Relaxed crystal structures

LaWN3 (R-3c), no spin, relaxed in r2SCAN:
{"group": "R-3c", "cell": {"a": 5.657, "c": 13.721}, "sites": [["La", "6a", 0, 0, 0.25], ["W", "6b", 0, 0, 0], ["N", "18e", 0.5475, 0, 0.25]]}

LaLu4N5 (R-3m), relaxed in r2SCAN:
{"group": "R-3m", "cell": {"a": 3.416, "c": 42.256}, "sites": [["La", "3a", 0, 0, 0], ["Lu", "6c", 0, 0, 0.1988], ["Lu", "6c", 0, 0, 0.4038], ["N", "6c", 0, 0, 0.1025], ["N", "6c", 0, 0, 0.2947], ["N", "3b", 0, 0, 0.5]]}

LaBe2N2 (I4/mcm), relaxed in r2SCAN:
{"group": "I4/mcm", "cell": {"a": 5.549, "c": 7.711}, "sites": [["La", "4a", 0, 0, 0.25], ["Be", "8h", 0.3753, 0.8753, 0], ["N", "8h", 0.1726, 0.6726, 0]]}

SrBe2N2 (I4/mcm), no spin, relaxed in r2SCAN:
{"group": "I4/mcm", "cell": {"a": 5.598, "c": 7.564}, "sites": [["Sr", "4a", 0, 0, 0.25], ["Be", "8h", 0.3731, 0.8731, 0], ["N", "8h", 0.1679, 0.6679, 0]]}

Li3La2N3 (R-3m), relaxed in r2SCAN:
{"group": "R-3m", "cell": {"a": 3.683, "c": 26.936}, "sites": [["Li", "3a", 0, 0, 0], ["Li", "6c", 0, 0, 0.3606], ["La", "6c", 0, 0, 0.1091], ["N", "6c", 0, 0, 0.2825], ["N", "3b", 0, 0, 0.5]]}

La3V2N6 (I4/mmm), no spin, relaxed in r2SCAN:
{"group": "I4/mmm", "cell": {"a": 3.898, "c": 20.02}, "sites": [["La", "2b", 0, 0, 0.5], ["La", "4e", 0, 0, 0.3227], ["V", "4e", 0, 0, 0.1036], ["N", "8g", 0, 0.5, 0.0872], ["N", "4e", 0, 0, 0.1929]]}

LaGd4N5 (R-3m), relaxed in r2SCAN:
{"group": "R-3m", "cell": {"a": 3.559, "c": 43.753}, "sites": [["La", "3a", 0, 0, 0], ["Gd", "6c", 0, 0, 0.1993], ["Gd", "6c", 0, 0, 0.4022], ["N", "6c", 0, 0, 0.1015], ["N", "6c", 0, 0, 0.2971], ["N", "3b", 0, 0, 0.5]]}
